Relaxed structures from a DFT study of interstitial H at the coincidence interface of B20 CoSi(001) with O-terminated α-quartz SiO2(0001)

They can include metastable forms and reference structures, such as a clean host or a free molecule. Learned potentials proposed many of the starting structures, and made any amorphous part.

A periodic cell (Co81HO84Si116), relaxed in r2SCAN with the first 53 atoms held:
282
Lattice="8.7644 0 0 -4.3822 17.5288 0 0.4487 0.4788 22.386" pbc="T T T"
Si 4.961 2.106 0.055
Si 5.24 7.024 0.192
Co 1.742 8.999 0.379
Si 0.798 11.449 0.407
Si 0.875 2.585 0.453
Si -3.545 15.672 0.505
Si 0.904 15.664 0.513
Co 1.72 0.313 0.612
Co 6.08 4.742 0.554
Co 1.71 4.808 0.555
Si 0.775 6.864 0.585
Co 6.117 9.206 0.722
Co 1.696 13.531 0.729
Co 6.09 0.322 0.773
Co -2.66 13.545 0.801
Si -0.496 4.602 1.247
Si 8.269 0.207 1.279
Si -0.508 8.976 1.32
Si 3.877 13.313 1.329
Si 3.868 0.141 1.441
Co 3.057 2.437 1.383
Si 3.843 4.599 1.356
Co -1.408 6.84 1.446
Co 3.075 6.915 1.446
Si 3.875 9.056 1.356
Co -1.292 11.284 1.366
Si -0.504 13.457 1.439
Co 7.423 2.461 1.516
Co 2.893 11.208 1.535
Co -1.381 15.606 1.588
Co 3.031 15.618 1.562
Si 5.923 9.866 20.24
Si 1.779 1.91 20.289
Si 1.935 6.838 20.293
Si 1.665 12.05 20.29
Si -2.712 14.77 20.303
Si 1.408 17.558 20.334
Si 5.902 5.007 20.362
O 5.599 11.293 20.96
O 2.257 5.487 21.055
O 2.32 0.68 21.152
O 5.605 1.396 21.216
O 0.958 2.953 21.24
O -2.026 13.551 21.185
O 5.63 6.295 21.336
O 5.339 15.816 21.296
O 1.158 16.252 21.252
O 1.503 8 21.426
O 6.083 8.739 21.401
O 1.635 10.843 21.438
O 1.351 13.187 21.415
O 6.093 3.86 21.544
Si -2.283 12.115 22.076
Co 0.835 1.566 2.686
Co 5.189 1.589 2.738
Si 1.705 3.799 2.688
Si 6.034 3.792 2.653
Co 0.837 5.944 2.709
Co 5.183 5.953 2.685
Si 1.687 8.2 2.692
Si 6.039 8.173 2.728
Co 0.755 10.286 2.695
Co 5.197 10.339 2.791
Si -2.735 12.514 2.778
Si 1.661 12.566 2.794
Co 0.804 14.725 2.844
Co 5.151 14.71 2.785
Si -2.724 16.944 2.785
Si 1.686 16.942 2.815
Si -1.332 5.95 3.524
Si 3.064 5.977 3.54
Si -1.356 10.356 3.544
Si 3.049 1.588 3.559
Si 7.438 1.588 3.569
Co -0.408 3.727 3.594
Co 3.932 3.715 3.602
Co -0.445 8.097 3.618
Co 3.938 8.118 3.636
Si 3.043 10.355 3.585
Si -1.352 14.735 3.646
Si 3.039 14.734 3.638
Co -0.46 12.482 3.674
Co 3.913 12.481 3.689
Co -0.452 16.876 3.701
Co 3.94 16.887 3.677
Co 1.732 0.276 4.939
Si 0.87 2.402 4.948
Si 5.251 2.399 4.94
Co 1.754 4.636 4.871
Co 6.127 4.627 4.858
Si 0.88 6.779 4.925
Si 5.254 6.765 4.917
Co 1.732 9.03 4.886
Co 6.102 9.022 4.897
Co -2.662 13.41 4.947
Co 6.127 0.262 4.952
Si 0.855 11.163 4.964
Si 5.243 11.171 4.992
Co 1.729 13.402 4.973
Si -3.542 15.561 5.014
Si 0.865 15.567 5.039
Si -0.499 4.598 5.724
Si 3.888 4.58 5.733
Si -0.53 8.979 5.741
Si 3.852 0.212 5.843
Si 8.243 0.211 5.828
Co 3.011 2.432 5.832
Co 7.394 2.46 5.793
Co -1.377 6.817 5.763
Co 3.018 6.826 5.796
Si 3.868 8.974 5.769
Co -1.38 11.222 5.849
Si -0.509 13.369 5.809
Si 3.862 13.357 5.825
Co 2.968 11.221 5.853
Co -1.397 15.637 5.86
Co 2.993 15.626 5.888
Co 0.769 1.547 7.102
Co 5.19 1.524 7.074
Si 1.696 3.751 7.109
Co 0.839 5.906 7.062
Co 5.208 5.903 7.059
Si 1.699 8.124 7.135
Si 6.062 8.141 7.095
Co 0.815 10.239 7.065
Co 5.164 10.28 7.112
Co 0.821 14.691 7.147
Si 6.093 3.731 7.169
Si -2.729 12.533 7.195
Co 5.152 14.709 7.157
Si -2.736 16.926 7.222
Si 1.657 16.952 7.328
Si 1.649 12.484 7.353
Si 7.356 1.552 7.94
Co 3.95 3.746 7.914
Co -0.415 3.774 7.949
Si 3.056 5.946 7.926
Si -1.292 5.988 7.916
Co -0.444 8.085 7.931
Si 2.996 10.284 7.932
Si -1.374 14.666 7.859
Co 3.908 8.065 8.04
Si -1.239 10.417 8.033
Co 3.906 12.47 8.013
Co -0.539 12.586 8.033
Si 2.965 14.659 7.951
Si 3.137 1.599 8.055
Co -0.499 16.849 8.211
Co 3.882 16.929 8.151
Co 1.651 0.368 9.244
Co 6.186 4.715 9.201
Co 6.149 9.042 9.167
Co 1.731 4.645 9.264
Si 5.322 6.797 9.324
Co -2.739 13.346 9.338
Si 0.845 6.802 9.416
Co 1.777 8.908 9.387
Si 5.246 11.106 9.443
Co 1.678 15.898 9.394
Si 0.844 2.478 9.49
Co 0.689 11.093 9.451
Co 5.497 0.764 9.638
Co 1.909 13.314 9.597
Si -2.642 15.674 9.715
Co 3.991 14.972 9.816
Co 7.264 2.629 9.852
Si 4.059 4.681 9.916
Co -0.465 14.683 9.86
Si -0.491 9.113 9.985
Co 2.941 11.069 9.975
Co 3.116 2.516 10.089
Co -1.304 6.991 10.126
Si 4.029 9.026 10.142
Si 8.186 0.515 10.163
Si -0.486 4.739 10.157
Co 2.998 6.682 10.219
Si -0.851 12.519 10.387
H 1.574 17.065 10.526
Si -0.892 17.73 10.477
Si 4.073 12.911 10.583
Si 1.697 14.734 11.27
Si 5.75 2.122 11.385
Si 1.92 5.114 11.413
Si 1.595 10.004 11.41
O 4.052 8.066 11.573
O 3.926 17.697 11.784
O 0.229 4.947 11.882
O 0.178 15.003 11.942
O 4.31 2.741 11.988
O 7.151 6.798 11.987
O -1.21 12.133 11.964
O -1.107 17.208 12.048
O 0.147 9.933 12.23
O 4.291 12.747 12.214
O 2.55 14.7 12.667
O 6.55 1.855 12.803
O 2.557 4.502 12.777
O 2.513 9.736 12.761
Si -0.666 5.974 12.932
Si -0.454 16.076 13.013
Si 7.912 1.006 13.12
Si 3.631 8.616 13.069
Si -0.542 11.154 13.065
Si 3.679 3.468 13.315
Si 3.667 13.73 13.331
O 0.358 1.973 13.607
O 0.483 6.829 13.674
O 4.878 9.292 13.798
O 0.55 12.019 13.883
O 4.812 14.668 13.928
O 0.658 16.809 13.907
O 7.371 4.992 13.985
O 3.024 7.427 13.978
O -1.441 15.257 13.986
O 4.806 4.285 14.093
O -1.554 10.435 14.066
O 2.938 2.359 14.207
O 3.167 17.523 14.324
O 3.008 12.829 14.488
Si 1.458 2.054 14.801
Si 1.646 7.072 14.764
Si 6.042 9.66 14.842
Si 6.15 4.565 14.947
Si -2.656 14.654 14.87
Si 1.782 17.082 15.033
Si 1.629 12.239 15.067
O -2.385 13.156 15.443
O 1.506 0.622 15.515
O 6.563 8.296 15.542
O 1.871 5.743 15.634
O 6.548 3.215 15.727
O 1.215 8.298 15.717
O 1.977 10.831 15.756
O 2.084 15.714 15.827
O 1.104 3.221 15.856
O 5.647 0.731 16.018
O 5.84 5.77 15.974
O 5.512 10.681 15.975
O 1.04 13.293 16.148
O -2.96 15.579 16.143
Si 1.482 9.587 16.645
Si 5.886 12.126 16.604
Si 1.449 4.574 16.668
Si 6.11 7.206 16.655
Si -3.008 17.082 16.71
Si 6.008 2.114 16.788
Si 1.476 14.669 16.896
O 4.728 7.694 17.334
O 4.534 12.633 17.321
O 0.099 9.995 17.37
O 4.697 2.699 17.518
O 0.108 4.975 17.473
O 4.356 17.249 17.501
O 0.166 15.326 17.556
O -1.708 17.264 17.645
O 2.704 4.402 17.664
O 2.627 9.272 17.728
O -1.676 11.948 17.685
O 7.192 1.857 17.848
O 7.279 7.064 17.763
O 2.618 14.347 17.995
Si 3.82 8.455 18.428
Si -0.635 10.959 18.431
Si 3.786 3.574 18.529
Si -0.534 6.004 18.543
Si 3.782 13.37 18.544
Si -0.669 16.361 18.483
Si 8.167 0.793 18.581
O 0.699 1.547 19.134
O 0.344 17.438 19.13
O 4.732 9.518 19.234
O 0.461 11.842 19.236
O 4.749 4.624 19.327
O 0.653 6.791 19.285
O 4.902 14.192 19.342
O 3.207 7.392 19.458
O -1.436 10.005 19.464
O 3.051 12.269 19.503
O -1.5 15.436 19.502
O 3.047 2.627 19.573
O 7.301 5.189 19.593
O 2.911 17.573 19.719

A periodic cell (Co81HO84Si116), relaxed in r2SCAN with the first 53 atoms held:
282
Lattice="8.7644 0 0 -4.3822 17.5288 0 0.4487 0.4788 22.386" pbc="T T T"
Si 4.961 2.106 0.055
Si 5.24 7.024 0.192
Co 1.742 8.999 0.379
Si 0.798 11.449 0.407
Si 0.875 2.585 0.453
Si -3.545 15.672 0.505
Si 0.904 15.664 0.513
Co 1.72 0.313 0.612
Co 6.08 4.742 0.554
Co 1.71 4.808 0.555
Si 0.775 6.864 0.585
Co 6.117 9.206 0.722
Co 1.696 13.531 0.729
Co 6.09 0.322 0.773
Co -2.66 13.545 0.801
Si -0.496 4.602 1.247
Si 8.269 0.207 1.279
Si -0.508 8.976 1.32
Si 3.877 13.313 1.329
Si 3.868 0.141 1.441
Co 3.057 2.437 1.383
Si 3.843 4.599 1.356
Co -1.408 6.84 1.446
Co 3.075 6.915 1.446
Si 3.875 9.056 1.356
Co -1.292 11.284 1.366
Si -0.504 13.457 1.439
Co 7.423 2.461 1.516
Co 2.893 11.208 1.535
Co -1.381 15.606 1.588
Co 3.031 15.618 1.562
Si 5.923 9.866 20.24
Si 1.779 1.91 20.289
Si 1.935 6.838 20.293
Si 1.665 12.05 20.29
Si -2.712 14.77 20.303
Si 1.408 17.558 20.334
Si 5.902 5.007 20.362
O 5.599 11.293 20.96
O 2.257 5.487 21.055
O 2.32 0.68 21.152
O 5.605 1.396 21.216
O 0.958 2.953 21.24
O -2.026 13.551 21.185
O 5.63 6.295 21.336
O 5.339 15.816 21.296
O 1.158 16.252 21.252
O 1.503 8 21.426
O 6.083 8.739 21.401
O 1.635 10.843 21.438
O 1.351 13.187 21.415
O 6.093 3.86 21.544
Si -2.283 12.115 22.076
Co 0.833 1.567 2.688
Co 5.188 1.591 2.737
Si 1.704 3.799 2.689
Si 6.034 3.794 2.651
Co 0.837 5.945 2.707
Co 5.182 5.957 2.681
Si 1.688 8.203 2.689
Si 6.039 8.177 2.726
Co 0.755 10.289 2.695
Co 5.196 10.344 2.79
Si -2.735 12.518 2.779
Si 1.661 12.57 2.794
Co 0.803 14.728 2.844
Co 5.15 14.714 2.786
Si -2.725 16.946 2.788
Si 1.686 16.944 2.816
Si -1.33 5.953 3.521
Si 3.062 5.979 3.538
Si -1.355 10.362 3.543
Si 3.047 1.59 3.56
Si 7.439 1.593 3.573
Co -0.409 3.725 3.596
Co 3.932 3.717 3.6
Co -0.444 8.102 3.615
Co 3.938 8.124 3.632
Si 3.043 10.361 3.585
Si -1.353 14.741 3.648
Si 3.039 14.74 3.639
Co -0.461 12.488 3.674
Co 3.911 12.487 3.688
Co -0.454 16.88 3.702
Co 3.939 16.892 3.684
Co 6.129 4.631 4.849
Co 1.731 0.282 4.945
Si 5.256 2.404 4.94
Co 1.75 4.637 4.869
Si 0.879 6.782 4.92
Si 5.256 6.774 4.905
Co 1.731 9.037 4.882
Co 6.103 9.031 4.893
Co -2.664 13.418 4.947
Co 6.129 0.27 4.952
Si 0.865 2.402 4.958
Si 0.854 11.17 4.963
Si 5.243 11.179 4.991
Co 1.729 13.409 4.973
Si -3.542 15.572 5.02
Si 0.863 15.573 5.036
Si -0.499 4.597 5.725
Si 3.883 4.589 5.723
Si -0.529 8.989 5.736
Si 3.854 0.222 5.841
Si 8.234 0.225 5.844
Co 3.006 2.438 5.83
Co 7.399 2.46 5.816
Co -1.374 6.826 5.754
Co 3.014 6.838 5.786
Si 3.869 8.984 5.764
Co -1.382 11.232 5.85
Si -0.514 13.378 5.81
Si 3.863 13.365 5.825
Co 2.967 11.23 5.851
Co 2.988 15.631 5.892
Co -1.399 15.651 5.869
Co 5.199 5.926 7.03
Co 0.764 1.548 7.123
Co 5.19 1.533 7.065
Si 1.69 3.748 7.118
Si 6.08 3.742 7.133
Co 0.836 5.908 7.058
Si 1.7 8.132 7.129
Si 6.063 8.153 7.087
Co 0.814 10.245 7.064
Co 5.166 10.29 7.111
Co 0.816 14.694 7.138
Si -2.73 12.547 7.197
Co 5.147 14.724 7.162
Si -2.732 16.938 7.244
Si 1.666 16.971 7.311
Si 1.643 12.489 7.351
Co 3.948 3.752 7.898
Si -1.284 6.006 7.9
Si 3.061 5.961 7.911
Co -0.441 8.096 7.928
Si 2.997 10.293 7.928
Si -1.376 14.683 7.87
Si 2.95 14.654 7.949
Co -0.421 3.761 7.972
Co 3.91 8.08 8.032
Si -1.239 10.427 8.033
Co 3.903 12.48 8.012
Co -0.543 12.597 8.037
Si 3.149 1.611 8.052
Si 7.386 1.591 8.058
Co 3.872 16.929 8.137
Co -0.453 16.859 8.206
Co 6.182 4.744 9.126
Co 6.151 9.049 9.165
Co 1.716 0.395 9.252
Co 1.747 4.667 9.251
Si 5.325 6.806 9.311
Co -2.753 13.369 9.343
Si 0.855 6.814 9.405
Co 1.776 8.919 9.38
Co 0.685 11.101 9.448
Si 5.244 11.116 9.442
Co 1.665 15.899 9.405
Si 0.855 2.488 9.53
Co 5.629 0.796 9.585
Co 1.911 13.305 9.605
Si -2.667 15.702 9.727
Co 3.967 14.997 9.821
Si 4.066 4.694 9.894
Co -0.494 14.727 9.879
Co 7.269 2.78 10.003
Si -0.491 9.117 9.987
Co 2.939 11.072 9.973
Co 3.162 2.528 10.09
Co -1.298 6.987 10.122
Si 4.031 9.034 10.139
Si -0.453 4.757 10.159
Co 3.013 6.698 10.207
Si 3.194 17.299 10.298
Si -0.857 12.54 10.382
Si -0.777 17.681 10.447
Si 4.069 12.914 10.588
H 6.916 3.374 11.346
Si 1.676 14.702 11.277
Si 5.75 1.995 11.43
Si 1.948 5.128 11.403
Si 1.589 10.016 11.405
O 4.045 8.074 11.571
O 3.862 17.594 11.782
O 0.27 4.992 11.888
O 4.333 2.706 11.978
O 7.138 6.78 11.979
O -1.212 12.146 11.958
O 0.163 14.963 11.962
O -1.028 17.216 12.041
O 0.136 9.94 12.22
O 4.292 12.75 12.218
O 2.531 14.679 12.673
O 2.591 4.494 12.752
O 2.5 9.741 12.759
O 6.464 1.633 12.872
Si -0.671 5.973 12.932
Si -0.447 16.06 13.023
Si 7.886 0.884 13.144
Si 3.61 8.614 13.067
Si -0.558 11.156 13.059
Si 3.683 3.434 13.297
Si 3.651 13.717 13.34
O 0.322 1.888 13.582
O 0.436 6.847 13.712
O 4.851 9.279 13.815
O 0.526 12.01 13.897
O 7.364 4.955 13.954
O 2.991 7.42 13.961
O -1.583 10.429 14.041
O 4.782 14.661 13.952
O -1.479 15.263 13.968
O 0.666 16.738 13.954
O 4.806 4.23 14.101
O 2.904 2.329 14.161
O 3.207 17.413 14.374
O 2.992 12.806 14.487
Si 1.431 2.024 14.772
Si 1.628 7.063 14.773
Si 6.029 9.654 14.84
Si 6.154 4.54 14.938
Si -2.671 14.649 14.872
Si 1.616 12.217 15.073
Si 1.796 17.027 15.068
O -2.39 13.15 15.439
O 1.5 0.611 15.52
O 6.561 8.294 15.538
O 1.867 5.722 15.621
O 6.561 3.202 15.731
O 1.973 10.803 15.745
O 1.079 3.212 15.808
O 1.216 8.274 15.75
O 5.846 5.762 15.946
O 2.09 15.671 15.877
O 5.673 0.707 16.023
O 5.512 10.677 15.978
O 1.034 13.256 16.174
O -2.954 15.568 16.154
Si 1.446 4.545 16.648
Si 6.114 7.193 16.643
Si 5.885 12.122 16.604
Si 1.484 9.574 16.657
Si -3.006 17.073 16.715
Si 6.022 2.096 16.789
Si 1.463 14.628 16.93
O 4.734 7.674 17.334
O 4.532 12.628 17.325
O 0.105 9.991 17.381
O 4.712 2.677 17.523
O 0.118 4.95 17.476
O 4.363 17.232 17.515
O 2.71 4.359 17.63
O 0.151 15.297 17.572
O -1.7 17.261 17.64
O 7.289 7.043 17.744
O 2.639 9.271 17.732
O -1.676 11.945 17.683
O 7.206 1.848 17.85
O 2.596 14.312 18.039
Si 3.829 8.445 18.426
Si -0.633 10.961 18.434
Si 3.794 3.559 18.522
Si -0.527 5.988 18.537
Si -0.668 16.356 18.484
Si 8.174 0.783 18.588
Si 3.784 13.35 18.559
O 0.705 1.544 19.132
O 0.353 17.431 19.123
O 4.742 9.51 19.227
O 0.463 11.85 19.233
O 4.751 4.618 19.321
O 0.657 6.783 19.279
O 4.905 14.184 19.345
O 3.21 7.388 19.46
O -1.432 10.011 19.471
O 3.065 12.244 19.519
O -1.503 15.444 19.51
O 3.05 2.626 19.575
O 7.302 5.187 19.592
O 2.915 17.572 19.728

A periodic cell (Co81HO84Si116), relaxed in r2SCAN with the first 53 atoms held:
282
Lattice="8.7644 0 0 -4.3822 17.5288 0 0.4487 0.4788 22.386" pbc="T T T"
Si 4.961 2.106 0.055
Si 5.24 7.024 0.192
Co 1.742 8.999 0.379
Si 0.798 11.449 0.407
Si 0.875 2.585 0.453
Si -3.545 15.672 0.505
Si 0.904 15.664 0.513
Co 1.72 0.313 0.612
Co 6.08 4.742 0.554
Co 1.71 4.808 0.555
Si 0.775 6.864 0.585
Co 6.117 9.206 0.722
Co 1.696 13.531 0.729
Co 6.09 0.322 0.773
Co -2.66 13.545 0.801
Si -0.496 4.602 1.247
Si 8.269 0.207 1.279
Si -0.508 8.976 1.32
Si 3.877 13.313 1.329
Si 3.868 0.141 1.441
Co 3.057 2.437 1.383
Si 3.843 4.599 1.356
Co -1.408 6.84 1.446
Co 3.075 6.915 1.446
Si 3.875 9.056 1.356
Co -1.292 11.284 1.366
Si -0.504 13.457 1.439
Co 7.423 2.461 1.516
Co 2.893 11.208 1.535
Co -1.381 15.606 1.588
Co 3.031 15.618 1.562
Si 5.923 9.866 20.24
Si 1.779 1.91 20.289
Si 1.935 6.838 20.293
Si 1.665 12.05 20.29
Si -2.712 14.77 20.303
Si 1.408 17.558 20.334
Si 5.902 5.007 20.362
O 5.599 11.293 20.96
O 2.257 5.487 21.055
O 2.32 0.68 21.152
O 5.605 1.396 21.216
O 0.958 2.953 21.24
O -2.026 13.551 21.185
O 5.63 6.295 21.336
O 5.339 15.816 21.296
O 1.158 16.252 21.252
O 1.503 8 21.426
O 6.083 8.739 21.401
O 1.635 10.843 21.438
O 1.351 13.187 21.415
O 6.093 3.86 21.544
Si -2.283 12.115 22.076
Co 0.839 1.567 2.687
Co 5.192 1.591 2.736
Si 1.707 3.799 2.69
Si 6.036 3.794 2.653
Co 0.837 5.944 2.709
Co 5.182 5.954 2.684
Si 1.687 8.201 2.692
Si 6.038 8.175 2.728
Co 0.754 10.287 2.695
Co 5.196 10.341 2.791
Si -2.734 12.515 2.779
Si 1.661 12.566 2.793
Co 0.806 14.726 2.842
Co 5.154 14.712 2.784
Si -2.721 16.946 2.785
Si 1.69 16.943 2.813
Si -1.333 5.952 3.524
Si 3.064 5.977 3.54
Si -1.357 10.357 3.545
Si 3.053 1.591 3.559
Si 7.447 1.59 3.569
Co -0.405 3.726 3.596
Co 3.934 3.716 3.603
Co -0.445 8.099 3.617
Co 3.937 8.12 3.636
Si 3.042 10.357 3.586
Si -1.349 14.736 3.646
Si 3.042 14.734 3.635
Co -0.46 12.483 3.673
Co 3.913 12.483 3.689
Co -0.448 16.878 3.7
Co 3.947 16.886 3.678
Co 1.74 0.279 4.94
Co 6.145 0.267 4.945
Si 5.264 2.402 4.937
Co 1.754 4.635 4.872
Co 6.127 4.628 4.857
Si 0.879 6.781 4.924
Si 5.252 6.767 4.916
Co 1.73 9.033 4.886
Co 6.097 9.025 4.897
Co -2.66 13.414 4.949
Si 0.876 2.401 4.956
Si 0.853 11.166 4.964
Si 5.24 11.175 4.993
Co 1.732 13.402 4.97
Si -3.531 15.565 5.017
Si 0.87 15.568 5.032
Si -0.5 4.6 5.719
Si 3.889 4.582 5.734
Si -0.533 8.982 5.739
Si 3.864 0.223 5.83
Si 8.259 0.212 5.832
Co 3.021 2.432 5.839
Co 7.406 2.453 5.805
Co -1.38 6.822 5.762
Co 3.014 6.83 5.796
Si 3.865 8.978 5.769
Co -1.385 11.223 5.844
Si -0.511 13.369 5.811
Si 3.865 13.362 5.828
Co 2.968 11.226 5.854
Co -1.388 15.639 5.866
Co 3.002 15.623 5.88
Co 0.79 1.532 7.125
Co 5.226 1.518 7.063
Si 1.699 3.748 7.113
Co 0.833 5.908 7.06
Co 5.204 5.909 7.057
Si 1.694 8.127 7.135
Si 6.056 8.147 7.096
Co 0.81 10.242 7.066
Co 5.16 10.29 7.115
Co 0.822 14.69 7.132
Si 6.095 3.732 7.164
Si -2.729 12.545 7.202
Co 5.158 14.72 7.158
Si -2.702 16.938 7.234
Si 1.645 12.489 7.347
Si 1.703 16.95 7.294
Co -0.425 3.785 7.935
Co 3.954 3.75 7.918
Si 3.052 5.949 7.926
Si 7.466 5.995 7.914
Co -0.452 8.09 7.931
Si 2.991 10.29 7.932
Si -1.36 14.674 7.883
Si 7.403 1.535 7.986
Co 3.902 8.072 8.042
Si -1.251 10.417 8.025
Co 3.897 12.484 8.018
Co -0.539 12.574 8.027
Si 2.948 14.668 7.955
Si 3.201 1.61 8.076
Co -0.432 16.869 8.122
Co 3.919 16.904 8.154
Co 1.709 4.655 9.249
Co 6.176 4.722 9.198
Co 6.139 9.052 9.172
Co 1.758 0.416 9.282
Si 5.313 6.801 9.322
Co -2.738 13.386 9.343
Si 0.767 2.473 9.445
Si 0.835 6.805 9.415
Co 1.766 8.912 9.386
Co 0.675 11.098 9.443
Si 5.236 11.121 9.445
Co 1.675 15.999 9.439
Co 5.425 0.859 9.576
Co 1.857 13.333 9.589
Si -2.756 15.706 9.704
Co 3.915 14.983 9.849
Co 7.21 2.654 9.856
Si 4.047 4.681 9.92
Co -0.541 14.925 9.911
Si -0.5 9.117 9.985
Co 2.92 11.081 9.974
Co 3.05 2.558 10.117
Co -1.313 6.994 10.125
Si 4.015 9.035 10.143
Si -0.495 4.734 10.158
Co 2.989 6.679 10.217
Si 3.14 17.563 10.205
Si -0.824 12.604 10.367
Si -0.726 17.298 10.443
H 2.24 1.147 10.637
Si 4.057 12.913 10.586
Si 1.688 14.732 11.28
Si 5.657 2.102 11.373
Si 1.912 5.096 11.404
Si 1.584 10.007 11.408
O 4.036 8.068 11.571
O 3.803 17.703 11.724
O 0.218 4.946 11.877
O -1.183 12.194 11.939
O 4.226 2.705 11.984
O 7.139 6.798 11.983
O 0.191 14.906 12.032
O -1.05 17.132 12.082
O 0.122 9.963 12.209
O 4.292 12.745 12.214
O 2.583 14.721 12.656
O 6.498 1.869 12.779
O 2.532 4.508 12.788
O 2.478 9.714 12.769
Si -0.682 5.967 12.926
Si -0.566 11.184 13.045
Si 7.857 1.009 13.084
Si 3.604 8.601 13.07
Si -0.437 16.008 13.079
Si 3.637 3.455 13.32
Si 3.667 13.728 13.332
O 0.335 1.941 13.563
O 0.455 6.822 13.686
O 4.841 9.281 13.812
O 0.518 12.018 13.902
O 7.348 4.973 13.963
O 3.004 7.401 13.966
O -1.611 10.459 14.012
O 4.811 14.651 13.954
O -1.439 15.216 14.049
O 0.654 16.761 13.975
O 4.788 4.251 14.084
O 2.899 2.348 14.213
O 3.145 17.533 14.304
O 2.988 12.821 14.472
Si 1.413 2.031 14.785
Si 1.63 7.055 14.764
Si 6.027 9.657 14.826
Si 6.132 4.553 14.933
Si -2.67 14.629 14.91
Si 1.614 12.238 15.068
Si 1.798 17.069 15.064
O 1.465 0.6 15.503
O 6.568 8.294 15.518
O -2.396 13.131 15.47
O 1.852 5.722 15.63
O 6.539 3.212 15.725
O 1.218 8.287 15.72
O 1.056 3.204 15.837
O 1.964 10.829 15.757
O 5.826 5.77 15.948
O 2.136 15.714 15.864
O 5.664 0.722 16.044
O 5.513 10.658 15.985
O 1.043 13.302 16.15
O -2.981 15.559 16.178
Si 6.113 7.203 16.634
Si 1.482 9.579 16.644
Si 5.877 12.098 16.624
Si 1.432 4.546 16.658
Si -3.02 17.074 16.715
Si 6.015 2.116 16.797
Si 1.487 14.668 16.91
O 4.738 7.692 17.328
O 4.522 12.609 17.335
O 0.101 9.981 17.377
O 4.703 2.694 17.528
O 0.104 4.955 17.481
O 4.349 17.249 17.511
O 2.696 4.368 17.642
O 0.172 15.336 17.55
O -1.708 17.268 17.631
O 7.288 7.052 17.736
O 2.635 9.27 17.72
O -1.685 11.928 17.703
O 7.202 1.873 17.857
O 2.608 14.328 18.023
Si 3.827 8.451 18.422
Si -0.631 10.946 18.439
Si 3.785 3.57 18.529
Si -0.533 5.999 18.537
Si -0.672 16.366 18.476
Si 8.167 0.799 18.587
Si 3.782 13.356 18.557
O 0.704 1.548 19.132
O 0.341 17.439 19.131
O 4.738 9.516 19.228
O 0.466 11.839 19.232
O 4.745 4.627 19.326
O 0.654 6.787 19.281
O 4.905 14.184 19.343
O 3.207 7.391 19.454
O -1.427 9.996 19.478
O 3.06 12.255 19.519
O -1.506 15.439 19.492
O 3.049 2.629 19.58
O 7.298 5.194 19.591
O 2.911 17.577 19.722
